Relaxed structures from a DFT study of As on C's site next to N on C's site in C (Fd-3m)

They can include metastable forms and reference structures, such as a clean host or a free molecule. Learned potentials proposed many of the starting structures, and made any amorphous part.

A periodic cell (AsC254N, charge +2), relaxed in DD-r2SCAN (17.3% exact exchange):
256
Lattice="-7.0913 7.0913 7.0913 7.0913 -7.0913 7.0913 7.0913 7.0913 -7.0913" pbc="T T T"
C 6.203 6.203 -6.201
C 7.086 5.32 -5.315
C 5.318 7.091 -5.315
C 6.201 4.432 -4.431
C 4.431 6.204 -4.431
C 7.083 3.547 -3.542
C 5.316 5.318 -3.545
C 2.663 2.658 -2.658
C 6.2 2.659 -2.657
C 4.431 4.428 -2.662
C 7.963 4.437 -2.652
C 6.201 6.206 -2.66
C 4.431 7.976 -2.662
C 9.702 2.668 -2.612
C 3.547 1.772 -1.772
C 7.085 1.775 -1.769
C 10.636 1.779 -1.758
C 1.777 3.543 -1.77
C 5.316 3.545 -1.771
C 3.545 5.309 -1.78
C 7.083 5.322 -1.768
C 5.316 7.088 -1.777
C 3.543 8.861 -1.78
C 8.832 3.55 -1.74
C 2.662 0.887 -0.884
C 6.203 0.889 -0.887
C 9.749 0.881 -0.88
C 0.898 2.659 -0.873
C 4.431 2.659 -0.885
C 7.962 2.66 -0.87
C 2.66 4.428 -0.887
C 6.201 4.431 -0.883
C 4.43 6.189 -0.901
C 2.653 7.97 -0.9
C 0.003 -0.005 0.008
C 3.547 0.004 -0.001
C 7.095 0.007 -0.003
C 10.639 -0.002 0.006
C 1.778 1.771 0.007
C 5.317 1.774 0.001
C 8.862 1.776 0.005
C 0.001 3.543 0.006
C 3.545 3.543 0.001
C 7.082 3.545 0.009
C 1.768 5.31 -0.003
C 5.314 5.314 0
C 3.54 7.059 -0.03
C 1.745 8.857 -0.026
C 4.422 7.931 0.84
C 2.617 9.742 0.846
C 2.657 -0.881 0.885
C 6.211 -0.873 0.882
C 9.754 -0.885 0.889
C 0.887 0.887 0.89
C 4.432 0.889 0.887
C 7.98 0.889 0.888
C 11.523 0.885 0.892
C -0.886 2.658 0.892
C 2.661 2.658 0.89
C 6.201 2.659 0.891
C 9.749 2.659 0.891
C 0.884 4.428 0.889
C 4.431 4.427 0.887
C 7.975 4.43 0.891
C 2.652 6.189 0.88
C 6.209 6.199 0.886
C 0.871 7.97 0.882
C 0.88 11.525 0.885
C 3.421 8.722 1.65
C 3.546 -1.758 1.775
C 10.639 -1.773 1.774
C 7.122 -1.742 1.769
C 1.77 0.004 1.776
C 5.32 0.007 1.771
C 8.872 0.008 1.774
C -0.001 1.772 1.776
C 3.546 1.774 1.774
C 7.091 1.775 1.774
C 10.637 1.774 1.776
C -1.775 3.544 1.776
C 1.772 3.543 1.774
C 5.316 3.543 1.775
C 8.863 3.545 1.776
C -0.009 5.309 1.774
C 3.541 5.309 1.77
C 7.092 5.313 1.776
C 1.741 7.059 1.769
C 5.311 7.077 1.774
C -0.008 8.861 1.771
C -1.775 10.636 1.774
C 1.757 10.636 1.775
C 9.754 -2.659 2.66
C 2.617 -2.618 2.669
C 6.251 -2.612 2.651
C 0.872 -0.874 2.662
C 4.432 -0.875 2.66
C 7.992 -0.871 2.658
C -0.89 0.889 2.661
C 2.658 0.889 2.66
C 6.205 0.89 2.66
C 9.753 0.889 2.66
C -2.66 2.659 2.66
C 0.886 2.659 2.66
C 4.431 2.658 2.66
C 7.977 2.659 2.66
C -0.891 4.428 2.66
C 2.658 4.427 2.66
C 6.205 4.427 2.66
C -2.66 6.204 2.66
C 0.87 6.189 2.658
C 4.431 6.191 2.66
C 2.611 7.931 2.651
C -0.891 7.976 2.66
C 0.874 9.75 2.66
C -2.66 9.75 2.66
C 5.319 -1.756 3.547
C 8.868 -1.772 3.543
C -0.008 0.006 3.547
C 3.543 0.007 3.549
C 7.093 0.005 3.544
C 10.636 -0.001 3.544
C -1.775 1.773 3.545
C 1.772 1.774 3.546
C 5.317 1.774 3.545
C 8.864 1.773 3.545
C -3.546 3.544 3.545
C 0 3.545 3.544
C 3.546 3.543 3.545
C 7.091 3.543 3.546
C -1.774 5.318 3.545
C 1.771 5.314 3.543
C 5.32 5.309 3.548
C -3.544 7.091 3.546
C -0.006 7.088 3.544
C 3.545 7.076 3.54
C -1.775 8.865 3.545
C 1.755 8.863 3.547
C -3.544 10.635 3.545
C 1.745 -1.746 3.553
C 3.421 -3.422 3.688
C 7.983 -2.658 4.438
C 2.653 -0.873 4.44
C 6.207 -0.88 4.435
C 9.751 -0.89 4.43
C 0.884 0.889 4.432
C 4.431 0.89 4.434
C 7.975 0.887 4.43
C -0.886 2.659 4.429
C 2.662 2.659 4.429
C 6.201 2.658 4.43
C 9.749 2.659 4.429
C -2.66 4.432 4.429
C 0.888 4.431 4.43
C 4.432 4.427 4.434
C 7.978 4.428 4.432
C -4.43 6.203 4.432
C -0.889 6.206 4.43
C 2.657 6.199 4.438
C 6.209 6.19 4.437
C -2.659 7.98 4.43
C 0.878 7.975 4.435
C 6.253 -4.432 4.482
C 4.422 -2.612 4.48
C 4.431 7.928 4.482
C 7.116 -5.327 5.344
C 5.311 -3.546 5.334
C 7.09 -1.773 5.319
C 1.768 0.007 5.324
C 5.316 0.005 5.322
C 8.86 -0.005 5.312
C 0.002 1.775 5.314
C 3.545 1.775 5.32
C 7.084 1.772 5.313
C -1.771 3.547 5.312
C 1.781 3.545 5.311
C 5.318 3.543 5.319
C 8.862 3.543 5.315
C -3.544 5.32 5.315
C 0.003 5.322 5.312
C 3.547 5.313 5.321
C 7.095 5.311 5.323
C -5.312 7.087 5.323
C -1.773 7.098 5.313
C 1.772 7.091 5.319
C 5.326 7.066 5.344
C 3.54 -1.742 5.351
C 6.209 -6.21 6.22
C 4.431 -4.432 6.22
C 2.652 -2.653 6.221
C 6.209 -2.658 6.212
C 0.884 -0.885 6.208
C 4.43 -0.871 6.221
C 7.975 -0.889 6.204
C -0.885 0.884 6.198
C 2.659 0.889 6.208
C 6.201 0.887 6.204
C -2.66 2.658 6.194
C 0.901 2.66 6.19
C 4.431 2.659 6.206
C 7.964 2.657 6.193
C -4.435 4.433 6.2
C -0.88 4.437 6.191
C 2.662 4.43 6.204
C 6.203 4.428 6.207
C -6.204 6.202 6.208
C -2.658 6.218 6.193
C 0.888 6.206 6.204
C 4.431 6.192 6.218
C 5.32 -5.321 7.101
C 3.541 -3.543 7.101
C 1.768 -1.769 7.101
C 5.314 -1.772 7.096
C -0.001 0 7.092
C 3.545 0.008 7.101
C 7.083 -0.005 7.088
C -1.773 1.771 7.075
C 1.776 1.776 7.091
C 5.316 1.773 7.092
C -3.545 3.544 7.077
C 3.547 3.545 7.092
C 7.086 3.543 7.09
C 0.031 3.55 7.061
C -5.318 5.317 7.093
C -1.767 5.345 7.065
C 1.78 5.322 7.088
C 5.319 5.312 7.098
C -0.84 2.668 7.931
C -2.652 4.473 7.937
C 4.431 -2.659 7.983
C 2.66 -0.885 7.982
C 6.201 -0.89 7.979
C 0.891 0.881 7.977
C 4.431 0.889 7.982
C 2.663 2.659 7.978
C 6.201 2.659 7.978
C 0.901 4.439 7.972
C 4.432 4.429 7.981
C -1.632 3.669 8.741
C 3.545 -1.773 8.867
C 1.777 -0.002 8.868
C 5.316 -0.001 8.865
C 0.014 1.779 8.865
C 3.547 1.774 8.866
C 1.781 3.549 8.861
As -2.677 2.676 9.734
C 2.661 -2.662 9.752
C 0.898 -0.899 9.751
C -0.838 0.837 9.751
C 2.663 0.885 9.752
C 0.9 2.659 9.751
C 1.778 -1.779 10.639
C 0.024 -0.025 10.646
C 1.781 1.77 10.64
C 0.014 3.545 10.631
N -1.659 1.658 10.752
C 0.9 0.882 11.529

A periodic cell (AsC254N, charge +1, net moment 1 μB), relaxed in DD-r2SCAN (17.3% exact exchange):
256
Lattice="-7.0913 7.0913 7.0913 7.0913 -7.0913 7.0913 7.0913 7.0913 -7.0913" pbc="T T T"
C 7.087 5.32 -5.318
C 5.319 7.091 -5.32
C 6.202 4.432 -4.433
C 4.433 6.206 -4.434
C 7.967 6.214 -4.431
C 6.202 7.979 -4.433
C 7.085 3.546 -3.544
C 5.317 5.318 -3.547
C 3.551 7.096 -3.548
C 7.085 7.095 -3.546
C 2.66 2.66 -2.657
C 4.432 4.428 -2.664
C 7.967 4.434 -2.654
C 2.669 6.213 -2.663
C 6.202 6.204 -2.661
C 4.434 7.978 -2.663
C 9.711 2.664 -2.615
C 3.545 1.772 -1.773
C 7.086 1.772 -1.771
C 5.316 3.541 -1.776
C 1.784 3.552 -1.768
C 3.548 5.312 -1.781
C 7.085 5.318 -1.771
C 5.317 7.087 -1.778
C 3.544 8.862 -1.779
C 8.838 3.547 -1.743
C 2.658 0.887 -0.885
C 6.203 0.887 -0.888
C 0.907 2.662 -0.864
C 4.431 2.656 -0.888
C 7.965 2.658 -0.874
C 2.664 4.43 -0.887
C 6.201 4.422 -0.891
C 0.887 6.212 -0.884
C 4.431 6.187 -0.903
C 7.975 6.204 -0.885
C 2.653 7.972 -0.9
C 6.206 7.973 -0.892
C 4.432 9.749 -0.894
C 3.545 0.002 -0.002
C 7.094 0.006 -0.004
C 1.782 1.774 0.011
C 5.317 1.772 -0.001
C 8.867 1.773 -0.001
C 3.546 3.539 -0.001
C 7.084 3.541 0.005
C 0.003 3.552 0.012
C 1.769 5.312 -0.002
C 5.316 5.3 -0.012
C 8.86 5.32 0.008
C 3.54 7.06 -0.031
C 7.087 7.085 -0.001
C 1.744 8.859 -0.027
C 5.317 8.86 -0.014
C 3.546 10.633 -0.009
C 1.772 12.409 0.001
C 4.42 7.927 0.84
C 2.616 9.736 0.845
C 2.657 -0.884 0.886
C 6.212 -0.872 0.882
C 9.755 -0.885 0.886
C 13.294 -0.886 0.885
C 0.886 0.887 0.887
C 4.431 0.888 0.886
C 7.983 0.889 0.884
C 11.525 0.887 0.885
C -0.886 2.66 0.889
C 2.663 2.656 0.892
C 6.202 2.656 0.888
C 9.753 2.659 0.886
C 0.885 4.43 0.892
C 4.43 4.419 0.882
C 7.976 4.426 0.888
C -0.892 6.213 0.898
C 2.651 6.187 0.88
C 6.203 6.175 0.867
C 0.871 7.972 0.882
C 0.882 11.524 0.886
C 3.421 8.739 1.65
C 5.314 7.033 1.741
C 3.549 -1.763 1.778
C 10.639 -1.773 1.772
C 7.123 -1.737 1.771
C 1.77 0.002 1.774
C 5.32 0.007 1.771
C 8.874 0.01 1.771
C -0.002 1.772 1.773
C 3.546 1.772 1.775
C 7.093 1.773 1.771
C 10.64 1.774 1.772
C -1.775 3.545 1.775
C 1.77 3.539 1.775
C 5.316 3.538 1.773
C 8.865 3.543 1.773
C -0.01 5.312 1.777
C 3.537 5.297 1.766
C 7.091 5.304 1.771
C -1.777 7.096 1.78
C 1.74 7.06 1.768
C -0.008 8.862 1.773
C -1.775 10.635 1.775
C 1.762 10.633 1.775
C 2.611 7.927 2.649
C 6.211 7.871 2.641
C 9.754 -2.656 2.661
C 2.63 -2.628 2.672
C 6.259 -2.603 2.657
C 4.433 -0.874 2.662
C 7.997 -0.865 2.658
C 2.657 0.888 2.66
C 6.206 0.89 2.659
C 9.757 0.892 2.657
C -2.659 2.659 2.659
C 0.883 2.656 2.66
C 4.431 2.655 2.66
C 7.979 2.657 2.658
C -0.892 4.428 2.661
C 2.653 4.419 2.659
C 6.204 4.42 2.658
C 9.752 4.428 2.66
C -2.662 6.206 2.662
C 0.868 6.187 2.66
C 4.421 6.168 2.65
C 7.986 6.186 2.66
C -0.892 7.978 2.663
C 0.877 9.749 2.66
As 4.455 9.726 2.684
C -2.661 9.75 2.661
C 8.884 -1.753 3.546
C 3.542 0.007 3.549
C 7.095 0.009 3.544
C -1.774 1.773 3.544
C 1.77 1.772 3.546
C 5.317 1.773 3.545
C 8.866 1.774 3.543
C -3.545 3.544 3.545
C -0.005 3.541 3.545
C 3.544 3.538 3.545
C 7.091 3.54 3.545
C -1.776 5.318 3.546
C 1.759 5.3 3.545
C 5.316 5.298 3.545
C 8.868 5.309 3.546
C 3.512 7.033 3.543
C -3.549 7.091 3.547
C -0.007 7.087 3.546
C 7.106 7.055 3.546
N 5.309 8.536 3.538
C -1.776 8.864 3.546
C 1.758 8.86 3.546
C -3.545 10.636 3.545
C 7.126 -3.503 3.563
C 1.751 -1.751 3.552
C 5.322 -1.75 3.55
C 3.441 -3.43 3.691
C 8.01 -2.624 4.436
C 2.653 -0.872 4.441
C 6.209 -0.872 4.438
C 0.883 0.887 4.432
C 4.43 0.89 4.435
C 7.977 0.89 4.429
C -0.888 2.657 4.43
C 2.659 2.656 4.43
C 6.201 2.656 4.43
C 9.75 2.659 4.429
C -2.661 4.432 4.431
C 0.881 4.422 4.43
C 4.429 4.42 4.433
C 7.979 4.426 4.432
C -0.89 6.204 4.431
C 2.638 6.175 4.432
C 6.207 6.181 4.436
C 4.412 7.871 4.44
C -2.662 7.979 4.431
C 0.879 7.973 4.435
C -0.89 9.748 4.432
C 4.428 -2.603 4.488
C 6.357 -4.243 4.586
C 7.105 -5.291 5.334
C 7.098 -1.755 5.326
C 1.767 0.006 5.323
C 5.316 0.009 5.324
C 8.864 0.002 5.312
C 0 1.772 5.315
C 3.543 1.773 5.322
C 7.084 1.774 5.312
C -1.773 3.546 5.314
C 1.776 3.54 5.313
C 5.316 3.54 5.32
C 8.862 3.542 5.316
C -3.547 5.32 5.316
C 0 5.318 5.314
C 3.542 5.304 5.32
C 7.093 5.307 5.322
C -1.775 7.095 5.314
C 1.77 7.085 5.316
C 5.318 7.055 5.335
C 3.558 8.86 5.314
C 5.335 -3.503 5.355
C 3.542 -1.737 5.352
C 6.201 -6.198 6.2
C 4.444 -4.428 6.205
C 2.654 -2.653 6.219
C 6.207 -2.624 6.239
C 4.429 -0.865 6.226
C 2.655 0.889 6.212
C 6.201 0.89 6.206
C 0.897 2.658 6.194
C 4.429 2.657 6.208
C 7.963 2.657 6.192
C -4.434 4.433 6.202
C -0.882 4.434 6.196
C 2.66 4.426 6.205
C 6.203 4.426 6.207
C -2.66 6.214 6.196
C 0.886 6.204 6.204
C 4.431 6.186 6.215
C 7.975 6.204 6.204
C 2.665 7.97 6.202
C 7.09 -7.089 7.088
C 5.32 -5.318 7.092
C 3.547 -3.544 7.094
C 5.317 -1.753 7.112
C 3.542 0.01 7.103
C 7.084 0.002 7.093
C 1.77 1.773 7.096
C 5.315 1.774 7.095
C 0.028 3.547 7.067
C 3.544 3.543 7.094
C 7.087 3.542 7.091
C -1.768 5.34 7.071
C 1.779 5.32 7.089
C 5.317 5.309 7.097
C 3.549 7.087 7.092
C -0.843 2.664 7.94
C 4.432 -2.656 7.983
C 2.657 -0.885 7.983
C 0.882 0.879 7.985
C 4.428 0.892 7.986
C 2.657 2.659 7.982
C 6.201 2.659 7.979
C 0.899 4.439 7.975
C 4.431 4.428 7.981
C -2.648 4.463 7.95
C -1.629 3.661 8.761
C 3.544 -1.773 8.868
C 1.772 -0.004 8.869
C -0.006 1.769 8.878
C 3.543 1.774 8.869
C 1.774 3.548 8.867
C 2.657 0.887 9.754
C 0.885 2.663 9.764
C 1.771 1.774 10.64
C 2.656 -0.886 11.523
C 0.88 0.893 11.521
C 1.768 0.002 12.41

A periodic cell (AsC254N), relaxed in DD-r2SCAN (17.3% exact exchange):
256
Lattice="-7.0913 7.0913 7.0913 7.0913 -7.0913 7.0913 7.0913 7.0913 -7.0913" pbc="T T T"
C 7.091 5.319 -5.319
C 6.205 4.431 -4.432
C 4.436 6.206 -4.434
C 6.202 7.978 -4.435
C 7.09 3.545 -3.544
C 5.319 5.317 -3.547
C 3.556 7.099 -3.546
C 7.085 7.095 -3.547
C 4.431 4.428 -2.664
C 7.972 4.434 -2.654
C 2.674 6.219 -2.662
C 6.203 6.204 -2.661
C 4.438 7.979 -2.66
C 2.665 9.748 -2.657
C 9.722 2.666 -2.616
C 5.317 3.536 -1.781
C 3.548 5.315 -1.78
C 7.087 5.315 -1.773
C 1.779 7.099 -1.772
C 5.319 7.087 -1.775
C 3.55 8.862 -1.771
C 1.778 10.63 -1.768
C 8.844 3.546 -1.744
C 4.427 2.653 -0.893
C 7.969 2.656 -0.877
C 2.658 4.43 -0.889
C 6.201 4.414 -0.898
C 0.891 6.219 -0.881
C 4.432 6.188 -0.899
C 7.976 6.203 -0.885
C 2.663 7.975 -0.888
C 6.206 7.972 -0.887
C 0.886 9.746 -0.885
C 7.095 0.009 -0.007
C 1.758 1.775 -0.013
C 5.315 1.771 -0.005
C 8.872 1.771 -0.005
C 3.54 3.535 -0.008
C 7.086 3.535 0.001
C 1.77 5.315 -0.001
C 5.317 5.285 -0.023
C 8.86 5.319 0.008
C -0.001 7.099 0.008
C 3.547 7.068 -0.016
C 7.087 7.078 -0.002
C 1.768 8.861 -0.004
C 5.322 8.859 -0.002
C 0.003 10.63 0.007
C 6.204 6.15 0.85
C 2.658 -0.886 0.887
C 6.214 -0.863 0.878
C 9.756 -0.885 0.887
C 0.878 0.887 0.876
C 4.427 0.889 0.881
C 7.986 0.891 0.882
C 11.526 0.887 0.881
C 2.649 2.654 0.877
C 6.202 2.652 0.885
C 9.758 2.658 0.883
C 0.882 4.43 0.887
C 4.427 4.409 0.875
C 7.979 4.418 0.886
C -0.89 6.219 0.903
C 2.655 6.189 0.884
C 4.433 7.935 0.865
C 0.883 7.975 0.891
C -0.885 9.748 0.894
C 2.655 9.735 0.884
C 0.891 11.521 0.892
C 5.324 6.991 1.714
C 3.496 8.782 1.724
C 3.553 -1.764 1.782
C 10.641 -1.774 1.774
C 7.129 -1.717 1.763
C 1.767 0.002 1.769
C 5.319 0.012 1.769
C 8.879 0.015 1.771
C 12.411 0 1.769
C -0.005 1.771 1.767
C 3.538 1.771 1.767
C 7.095 1.773 1.77
C 10.644 1.775 1.77
C 1.764 3.535 1.769
C 5.315 3.531 1.769
C 8.87 3.538 1.771
C -0.009 5.315 1.777
C 3.534 5.282 1.762
C 7.095 5.289 1.765
C -1.775 7.099 1.785
C 1.756 7.068 1.776
C 0 8.862 1.779
C -1.774 10.632 1.779
C 1.779 10.632 1.784
C 6.276 -2.569 2.64
C 4.414 6.141 2.643
C 6.209 7.787 2.632
C 9.754 -2.652 2.662
C 2.646 -2.634 2.678
C 0.878 -0.878 2.66
C 4.433 -0.867 2.662
C 8.004 -0.854 2.656
C 2.653 0.889 2.656
C 6.207 0.893 2.658
C 9.762 0.895 2.657
C -2.656 2.658 2.658
C 0.879 2.653 2.656
C 4.427 2.651 2.656
C 7.983 2.655 2.658
C -0.892 4.428 2.66
C 2.647 4.409 2.655
C 6.205 4.41 2.656
C 9.758 4.422 2.661
C -2.662 6.206 2.664
C 0.873 6.188 2.661
C 7.996 6.165 2.658
C 2.637 7.935 2.662
C -0.889 7.979 2.666
C -2.662 9.75 2.664
C 0.888 9.748 2.665
C 10.635 -3.546 3.546
C 8.889 -1.741 3.547
C 3.54 0.012 3.548
C 7.099 0.016 3.546
C -1.772 1.772 3.545
C 1.767 1.771 3.544
C 5.317 1.773 3.545
C 8.871 1.775 3.546
C -3.541 3.541 3.546
C -0.009 3.536 3.545
C 3.54 3.531 3.544
C 7.095 3.534 3.546
C -1.776 5.317 3.547
C 1.748 5.285 3.546
C 5.314 5.282 3.543
C 8.875 5.297 3.546
C 7.119 7.019 3.537
C -0.004 7.087 3.547
N 5.258 8.285 3.487
C -1.775 8.863 3.548
C 7.13 -3.452 3.56
C 1.757 -1.752 3.552
C 5.322 -1.733 3.551
C 3.486 6.991 3.552
C 1.77 8.859 3.55
C 3.452 -3.424 3.697
C 9.744 -4.43 4.431
C 8.014 -2.606 4.432
C 2.649 -0.863 4.443
C 6.211 -0.862 4.44
C 0.88 0.889 4.432
C 4.429 0.893 4.436
C 7.983 0.894 4.434
C -0.89 2.655 4.432
C 2.656 2.652 4.431
C 6.205 2.654 4.433
C -2.66 4.431 4.433
C 0.874 4.414 4.43
C 4.427 4.41 4.434
C 7.984 4.417 4.435
C 2.621 6.15 4.432
C -0.889 6.204 4.432
C 6.21 6.157 4.438
C 4.403 7.787 4.438
C -2.664 7.978 4.431
C 0.885 7.972 4.435
C -0.888 9.747 4.43
C 6.223 -4.19 4.452
C 4.412 -2.569 4.505
C 8.863 -3.534 5.313
C 7.101 -1.742 5.329
C 1.764 0.009 5.323
C 5.318 0.016 5.328
C -0.002 1.771 5.318
C 3.541 1.773 5.324
C 7.092 1.774 5.321
C -1.772 3.545 5.319
C 1.773 3.535 5.315
C 5.317 3.534 5.323
C -3.548 5.32 5.32
C -0.002 5.315 5.316
C 3.536 5.289 5.323
C 7.095 5.295 5.324
C 5.308 7.019 5.347
C -1.776 7.095 5.314
C 1.77 7.078 5.315
C -3.553 8.862 5.315
C -0.002 8.862 5.318
C 3.569 8.855 5.307
C 5.332 -3.452 5.359
C 3.535 -1.717 5.357
C 4.449 -4.416 6.197
C 7.958 -4.423 6.186
C 2.655 -2.647 6.22
C 6.203 -2.606 6.243
C 4.428 -0.854 6.232
C 2.653 0.891 6.215
C 6.205 0.894 6.212
C -2.655 2.657 6.207
C 0.895 2.656 6.198
C 4.43 2.655 6.211
C -4.428 4.43 6.21
C -0.883 4.434 6.2
C 2.657 4.418 6.208
C 6.207 4.417 6.213
C -2.66 6.213 6.197
C 0.886 6.203 6.204
C 4.429 6.165 6.225
C 7.973 6.202 6.201
C -4.444 7.979 6.198
C -0.888 7.98 6.2
C 2.671 7.967 6.198
C 6.182 7.985 6.176
C 5.317 -5.314 7.081
C 3.549 -3.54 7.091
C 7.085 -3.534 7.092
C 5.319 -1.741 7.118
C 3.542 0.015 7.108
C 1.767 1.771 7.1
C 5.317 1.775 7.1
C -3.536 3.541 7.099
C 0.027 3.546 7.073
C 3.543 3.538 7.098
C -5.317 5.317 7.094
C -1.768 5.339 7.077
C 1.78 5.319 7.089
C 5.317 5.297 7.103
C -3.551 7.093 7.087
C 3.551 7.082 7.092
C 7.084 7.096 7.075
C 6.203 -4.43 7.973
C 4.434 -2.652 7.983
C 2.658 -0.885 7.985
C 0.878 0.876 7.991
C 4.428 0.895 7.991
C -0.844 2.666 7.951
C 2.654 2.658 7.986
C 0.9 4.444 7.975
C 4.433 4.422 7.987
C -2.642 4.457 7.966
C 6.203 6.204 7.973
C -1.623 3.667 8.772
C 5.317 -3.546 8.864
C 3.545 -1.774 8.869
C 1.772 -0.009 8.871
C -0.013 1.763 8.889
C 3.541 1.775 8.872
C 1.771 3.551 8.869
C 2.652 0.887 9.755
C 0.877 2.675 9.769
As -2.441 2.64 9.971
C 3.54 0 10.639
C 1.761 1.777 10.637
C 2.653 -0.888 11.523
C 0.857 0.894 11.502
C 1.756 0.005 12.403
C -0.056 1.817 12.355
